Relaxed structures: I4/mmm In(110) on Fd-3m YIr2(100)

5 cells of In(110) on 2 of YIr2(100), with [1-13] along [001]; the film is strained by +1.6% and +0.7% in the plane and −2.0% along its normal. The learned potential PET-MAD placed the film on the substrate, for up to three pairs of terminations. DFT then relaxed up to 6 Å on each side of the interface, with the rest of the substrate held and the rest of the film rigid, and the same atoms of each slab alone.

The interface (In25Ir28Y14), relaxed in r2SCAN+rVV10:
67
Lattice="5.3129 5.3129 0 -5.3129 5.3129 0 0 0 36" pbc="T T F"
Ir -2.65 6.319 6.511
Ir 2.663 6.319 6.511
Y 0.003 5.204 7.063
Y 0.003 10.517 7.063
Ir -1.358 2.605 8.063
Ir 1.366 2.599 8.064
Ir -1.358 7.918 8.063
Ir 1.366 7.913 8.064
Y -2.651 5.206 8.993
Y 2.662 5.206 8.993
Ir 0.003 1.313 9.88
Ir 0.006 3.998 9.865
Ir 0.003 6.626 9.88
Ir 0.006 9.311 9.865
Y -2.654 7.932 10.846
Y 2.659 7.932 10.846
Ir -3.985 5.313 11.79
Ir -1.328 5.313 11.79
Ir 1.328 5.313 11.79
Ir 3.985 5.313 11.79
Y 0 2.657 12.73
Y 0 7.969 12.73
Ir -2.663 3.977 13.656
Ir 2.659 3.977 13.666
Ir -2.658 6.623 13.679
Ir 2.657 6.622 13.682
Y -5.278 5.302 14.591
Y 0.033 5.308 14.593
Ir -1.316 2.666 15.541
Ir 1.339 2.656 15.555
Ir -1.314 7.952 15.554
Ir 1.344 7.961 15.559
Y -2.564 5.306 16.445
Y 2.737 5.296 16.444
Ir 0.05 1.286 17.357
Ir 0.1 3.984 17.435
Ir 0.103 6.605 17.409
Ir 0.086 9.296 17.406
Y -2.57 2.645 18.299
Y -2.573 7.962 18.323
Ir -3.772 5.366 19.204
Ir 1.536 5.315 19.312
In -1.177 5.308 19.608
In 4.138 5.257 19.611
In 0.175 2.602 20.011
In 0.224 8.029 20.047
In 2.446 6.923 21.641
In -3.18 6.016 21.794
In 1.922 3.994 22.052
In -1.172 3.789 22.784
In -0.774 7.481 22.913
In 4.836 5.316 23.023
In -1.012 1.938 25.377
In 3.239 4.063 25.377
In 0.051 5.126 25.377
In -3.137 6.189 25.377
In 1.114 8.314 25.377
In 1.115 2.995 27.666
In -2.073 4.058 27.666
In 2.177 6.183 27.666
In -1.01 7.246 27.666
In 0.052 10.434 27.666
In -1.01 1.937 29.956
In 3.24 4.062 29.956
In 0.052 5.125 29.956
In -3.135 6.187 29.956
In 1.115 8.312 29.956

The strained slab of I4/mmm In(110) alone (In25), relaxed in r2SCAN+rVV10:
25
Lattice="5.3129 5.3129 0 -5.3129 5.3129 0 0 0 22.4" pbc="T T F"
In -1.038 1.885 6.424
In 3.219 4.006 6.418
In 0.029 5.066 6.425
In -3.156 6.131 6.422
In 1.093 8.262 6.422
In 1.093 2.944 8.822
In -2.099 4.008 8.83
In 2.151 6.131 8.822
In -1.033 7.196 8.822
In 0.026 10.386 8.822
In -1.032 1.892 11.212
In 3.219 4.017 11.212
In 0.031 5.08 11.212
In -3.157 6.142 11.212
In 1.094 8.268 11.212
In 1.095 2.949 13.501
In -2.093 4.012 13.501
In 2.157 6.137 13.501
In -1.031 7.2 13.501
In 0.032 10.387 13.501
In -1.03 1.891 15.791
In 3.22 4.016 15.791
In 0.032 5.079 15.791
In -3.156 6.141 15.791
In 1.095 8.266 15.791

The interface (In25Ir28Y14), relaxed in r2SCAN+rVV10:
67
Lattice="5.3129 5.3129 0 -5.3129 5.3129 0 0 0 38.4" pbc="T T F"
Y -0.001 2.655 7.608
Y -0.001 7.968 7.608
Ir -2.652 4.071 8.454
Ir 2.661 4.071 8.454
Ir -2.654 6.548 8.455
Ir 2.659 6.548 8.455
Y -0.003 5.31 9.509
Y 5.31 5.31 9.509
Ir -1.34 2.655 10.28
Ir 1.326 2.654 10.262
Ir -1.34 7.968 10.28
Ir 1.326 7.967 10.262
Y -2.658 5.313 11.294
Y 2.655 5.312 11.294
Ir 0 1.332 12.186
Ir 0.001 3.974 12.189
Ir 0 6.645 12.186
Ir 0.001 9.286 12.189
Y -2.656 2.657 13.143
Y 2.656 2.656 13.143
Ir -3.985 5.313 14.083
Ir -1.328 5.313 14.083
Ir 1.328 5.313 14.083
Ir 3.985 5.313 14.083
Y 0.011 2.654 15.028
Y -0.005 7.961 15.029
Ir -2.644 4.003 15.943
Ir 2.663 3.992 15.982
Ir -2.671 6.622 15.988
Ir 2.678 6.62 15.955
Y -5.305 5.309 16.91
Y 0.008 5.297 16.924
Ir -1.342 2.677 17.801
Ir -1.29 7.924 17.846
Ir 1.356 7.97 17.769
Ir 1.317 2.662 17.862
Y 2.687 5.049 18.885
Y -2.66 5.491 18.908
Ir -0.092 1.242 19.609
Ir 0.183 6.579 19.626
Ir 0.1 9.312 19.634
Ir -0.137 4.027 19.7
In 2.663 7.886 20.323
In 1.423 2.638 21.382
In -1.002 7.829 21.689
In 0.005 0.025 22.034
In 1.345 5.695 22.007
In -1.432 4.476 22.159
In 1.338 8.312 23.901
In -2.709 6.455 24.046
In -0.421 2.38 24.092
In 3.158 4.648 24.133
In 0.227 0.269 26.408
In 1.289 3.456 26.408
In -1.898 4.519 26.408
In 2.352 6.644 26.408
In -0.836 7.707 26.408
In -0.835 2.388 28.697
In 3.416 4.514 28.697
In 0.228 5.576 28.697
In -2.96 6.639 28.697
In 1.29 8.764 28.697
In 0.228 0.267 30.987
In 1.291 3.455 30.987
In -1.897 4.518 30.987
In 2.353 6.643 30.987
In -0.835 7.705 30.987

The interface (In25Ir28Y14), relaxed in r2SCAN+rVV10:
67
Lattice="5.3129 5.3129 0 -5.3129 5.3129 0 0 0 35.84" pbc="T T F"
Ir -2.656 4.032 6.557
Ir 2.657 4.032 6.557
Ir -2.658 6.582 6.55
Ir 2.655 6.582 6.55
Y -0.002 0.003 7.136
Y -0.002 5.316 7.136
Ir -1.291 2.658 8.272
Ir 1.286 2.655 8.265
Ir -1.291 7.97 8.272
Ir 1.286 7.968 8.265
Y -2.656 5.315 9.157
Y 2.657 5.315 9.157
Ir 0.001 1.296 10.125
Ir 0.002 4.014 10.126
Ir 0.001 6.608 10.125
Ir 0.002 9.327 10.126
Y -2.657 2.657 11.063
Y 2.656 2.657 11.063
Ir -3.985 5.313 12.03
Ir -1.328 5.313 12.03
Ir 1.328 5.313 12.03
Ir 3.985 5.313 12.03
Y 0 2.657 12.969
Y 0 7.969 12.969
Ir -2.659 3.972 13.908
Ir 2.663 3.969 13.906
Ir -2.658 6.649 13.91
Ir 2.659 6.651 13.91
Y -5.311 5.31 14.789
Y 0.003 5.314 14.808
Ir -1.329 2.66 15.83
Ir 1.301 2.666 15.803
Ir -1.329 7.951 15.828
Ir 1.306 7.964 15.806
Y -2.655 5.306 16.581
Y 2.667 5.315 16.579
Ir -0.02 9.353 17.638
Ir -0.004 1.276 17.651
Ir 0.004 4.028 17.683
Ir 0.025 6.602 17.689
Y 2.613 2.633 18.43
Y -2.659 2.679 18.453
In 1.708 5.335 19.744
In -4.29 5.293 19.839
In -1.398 5.306 19.856
In -0.115 7.944 20.143
In -0.033 2.7 20.235
In 2.995 3.692 21.98
In 3.247 6.805 22.095
In -3.68 6.465 22.578
In -0.226 5.274 22.724
In 0.946 8.685 22.795
In 0.897 3.279 24.961
In -2.291 4.342 24.961
In 5.148 5.404 24.961
In 1.96 6.467 24.961
In -1.228 7.529 24.961
In -1.227 2.211 27.249
In 3.023 4.336 27.249
In -0.164 5.399 27.249
In -3.352 6.461 27.249
In 0.898 8.587 27.249
In 0.898 3.278 29.539
In -2.289 4.34 29.539
In 5.149 5.403 29.539
In 1.961 6.465 29.539
In -1.227 7.528 29.539
